Relaxed crystal structures

CrTcSbO6 (P42nm), relaxed in r2SCAN+U:
{"group": "P4_2nm", "cell": {"a": 4.618, "c": 9.223}, "sites": [["Sb", "2a", 0, 0, 0], ["Cr", "2a", 0, 0, 0.333], ["Tc", "2a", 0, 0, 0.6651], ["O", "4c", 0.3047, 0.3047, -0.0023], ["O", "4c", 0.305, 0.305, 0.3342], ["O", "4c", 0.308, 0.308, 0.6664]]}

CrSnOsO6 (P42nm), relaxed in r2SCAN:
{"group": "P4_2nm", "cell": {"a": 4.566, "c": 9.411}, "sites": [["Sn", "2a", 0, 0, 0], ["Cr", "2a", 0, 0, 0.3342], ["Os", "2a", 0, 0, 0.6686], ["O", "4c", 0.3144, 0.3144, -0.0003], ["O", "4c", 0.3024, 0.3024, 0.3284], ["O", "4c", 0.2957, 0.2957, 0.6723]]}

CrRuSbO6 (P42nm), relaxed in r2SCAN:
{"group": "P4_2nm", "cell": {"a": 4.564, "c": 9.257}, "sites": [["Sb", "2a", 0, 0, 0], ["Cr", "2a", 0, 0, 0.3328], ["Ru", "2a", 0, 0, 0.6673], ["O", "4c", 0.3081, 0.3081, 0.9969], ["O", "4c", 0.3044, 0.3044, 0.3327], ["O", "4c", 0.3053, 0.3053, 0.6674]]}

MnCrSbO6 (P-421m), relaxed in r2SCAN:
{"group": "P-42_1m", "cell": {"a": 4.533, "c": 8.985}, "sites": [["Cr", "2c", 0, 0.5, 0.0845], ["Mn", "2c", 0, 0.5, 0.4161], ["Sb", "2c", 0, 0.5, 0.75], ["O", "4e", 0.3046, 0.8046, 0.0844], ["O", "4e", 0.3026, 0.8026, 0.4231], ["O", "4e", 0.3108, 0.8108, 0.7402]]}

CrNbTcO6 (P42nm), relaxed in r2SCAN+U:
{"group": "P4_2nm", "cell": {"a": 4.656, "c": 9.099}, "sites": [["Nb", "2a", 0, 0, 0], ["Cr", "2a", 0, 0, 0.3335], ["Tc", "2a", 0, 0, 0.6658], ["O", "4c", 0.3049, 0.3049, 0.9987], ["O", "4c", 0.3021, 0.3021, 0.3361], ["O", "4c", 0.3048, 0.3048, 0.6647]]}
